Relaxed crystal structures

Tl2GeO3 (Cmc21), relaxed in HSE06:
{"group": "Cmc2_1", "cell": {"a": 11.074, "b": 8.959, "c": 4.954}, "sites": [["Tl", "8b", 0.3437, 0.1446, 0.53], ["Ge", "4a", 0, 0.1119, 0.5228], ["O", "8b", 0.1318, 0.2107, 0.4564], ["O", "4a", 0, 0.0701, 0.8759]]}

Rb2GeO3 (Cmc21), no spin, relaxed in HSE06:
{"group": "Cmc2_1", "cell": {"a": 12.409, "b": 7.061, "c": 5.563}, "sites": [["Rb", "8b", 0.3402, 0.1685, 0.53], ["Ge", "4a", 0, 0.1457, 0.5568], ["O", "8b", 0.1189, 0.2691, 0.5225], ["O", "4a", 0, 0.0619, 0.8679]]}

Tl8Ge5O14 (R-3c), relaxed in HSE06:
{"group": "R-3c", "cell": {"a": 9.671, "c": 40.906}, "sites": [["Tl", "12c", 0, 0, 0.0546], ["Tl", "36f", 0.3778, 0.4599, 0.2989], ["Ge", "12c", 0, 0, 0.2966], ["Ge", "18e", 0.2705, 0, 0.25], ["O", "12c", 0, 0, 0.3387], ["O", "36f", 0.195, 0.0666, 0.2823], ["O", "36f", 0.29, 0.8393, 0.2628]]}

Tl2GeO3 (P21), no spin, relaxed in HSE06:
{"group": "P2_1", "cell": {"a": 6.378, "b": 4.955, "c": 7.653, "beta": 102.96}, "sites": [["Tl", "2a", 0.0654, 0, 0.1899], ["Tl", "2a", 0.2811, 0.5253, 0.513], ["Ge", "2a", 0.3916, 0.0034, 0.8819], ["O", "2a", 0.1271, 0.9333, 0.8928], ["O", "2a", 0.4241, 0.356, 0.9319], ["O", "2a", 0.4533, 0.9389, 0.6769]]}

Ge3Sb2O9 (P63/m), relaxed in HSEsol:
{"group": "P6_3/m", "cell": {"a": 7.049, "c": 9.672}, "sites": [["Sb", "4f", "1/3", "2/3", 0.9885], ["Ge", "6h", 0.2093, 0.289, 0.25], ["O", "6h", 0.2619, 0.0713, 0.25], ["O", "12i", 0.3344, 0.4334, 0.1015]]}

Tl2Ge2O5 (C2), relaxed in HSEsol:
{"group": "C2", "cell": {"a": 9.029, "b": 5.022, "c": 7.827, "beta": 109.44}, "sites": [["Tl", "4c", 0.1034, 0, 0.3508], ["Ge", "4c", 0.1862, 0.4849, 0.0839], ["O", "2a", 0, 0.3318, 0], ["O", "4c", 0.1804, 0.7331, 0.9234], ["O", "4c", 0.2346, 0.5899, 0.3018]]}

Tl2GeO3 (P63/mmc), relaxed in HSEsol:
{"group": "P6_3/mmc", "cell": {"a": 8.669, "c": 11.172}, "sites": [["Tl", "12k", 0.1861, 0.3722, 0.0949], ["Ge", "6h", 0.7903, 0.5806, 0.25], ["O", "6h", 0.5563, 0.1126, 0.25], ["O", "12k", 0.1454, 0.2908, 0.6211]]}

Tl2GeO3 (R-3m), no spin, relaxed in HSE06:
{"group": "R-3m", "cell": {"a": 9.733, "c": 32.094}, "sites": [["Tl", "18h", 0.1629, 0.8371, 0.1969], ["Tl", "18h", 0.1642, 0.8358, 0.9589], ["Ge", "18h", 0.1072, 0.8928, 0.6004], ["O", "18h", 0.0982, 0.9018, 0.3863], ["O", "18h", 0.1216, 0.8784, 0.5469], ["O", "18h", 0.142, 0.858, 0.0352]]}

Tl2GeO3 (P-1), relaxed in HSEsol:
{"group": "P-1", "cell": {"a": 7.655, "b": 7.974, "c": 8.941, "alpha": 109.88, "beta": 99.54, "gamma": 110.87}, "sites": [["Tl", "2i", 0.0291, 0.2011, 0.3888], ["Tl", "2i", 0.2356, 0.1621, 0.0494], ["Tl", "2i", 0.4368, 0.3324, 0.7589], ["Tl", "2i", 0.4461, 0.8036, 0.6095], ["Ge", "2i", 0.0795, 0.7591, 0.252], ["Ge", "2i", 0.24, 0.7073, 0.9302], ["O", "2i", 0.0079, 0.4988, 0.8146], ["O", "2i", 0.1071, 0.1686, 0.7795], ["O", "2i", 0.2237, 0.8841, 0.4615], ["O", "2i", 0.2376, 0.8276, 0.1373], ["O", "2i", 0.2574, 0.87, 0.839], ["O", "2i", 0.4314, 0.6419, 0.9516]]}

Tl2GeO3 (P-1), relaxed in HSE06:
{"group": "P-1", "cell": {"a": 7.817, "b": 8.201, "c": 9.065, "alpha": 109.2, "beta": 99.43, "gamma": 110.16}, "sites": [["Tl", "2i", 0.029, 0.1893, 0.386], ["Tl", "2i", 0.2401, 0.152, 0.0442], ["Tl", "2i", 0.4379, 0.3441, 0.7652], ["Tl", "2i", 0.4423, 0.8151, 0.6132], ["Ge", "2i", 0.071, 0.7511, 0.2472], ["Ge", "2i", 0.2355, 0.7015, 0.9294], ["O", "2i", 0.0145, 0.4981, 0.8133], ["O", "2i", 0.112, 0.1759, 0.7835], ["O", "2i", 0.2092, 0.8695, 0.453], ["O", "2i", 0.2259, 0.8138, 0.1316], ["O", "2i", 0.2521, 0.8604, 0.8379], ["O", "2i", 0.429, 0.6435, 0.9533]]}

Tl2GeO3 (C2/c), relaxed in HSEsol:
{"group": "C2/c", "cell": {"a": 10.408, "b": 12.258, "c": 10.944, "beta": 100.75}, "sites": [["Tl", "8f", 0.0069, 0.1153, 0.0965], ["Tl", "8f", 0.154, 0.3708, 0.3777], ["Tl", "8f", 0.2023, 0.3751, 0.0536], ["Ge", "4e", 0, 0.8391, 0.25], ["Ge", "8f", 0.1492, 0.3896, 0.7251], ["O", "4e", 0, 0.5515, 0.25], ["O", "8f", 0.0587, 0.0861, 0.8824], ["O", "8f", 0.1291, 0.2465, 0.7221], ["O", "8f", 0.1831, 0.4318, 0.5853], ["O", "8f", 0.2404, 0.0632, 0.1472]]}

Tl2GeO3 (C2/c), relaxed in HSE06:
{"group": "C2/c", "cell": {"a": 10.87, "b": 12.463, "c": 11.177, "beta": 101.4}, "sites": [["Tl", "8f", 0.0224, 0.1117, 0.0997], ["Tl", "8f", 0.1569, 0.3726, 0.3895], ["Tl", "8f", 0.2076, 0.374, 0.0626], ["Ge", "4e", 0, 0.8346, 0.25], ["Ge", "8f", 0.1441, 0.3921, 0.729], ["O", "4e", 0, 0.5486, 0.25], ["O", "8f", 0.0571, 0.0907, 0.8803], ["O", "8f", 0.1243, 0.2507, 0.7239], ["O", "8f", 0.1803, 0.4345, 0.5934], ["O", "8f", 0.2495, 0.0627, 0.143]]}
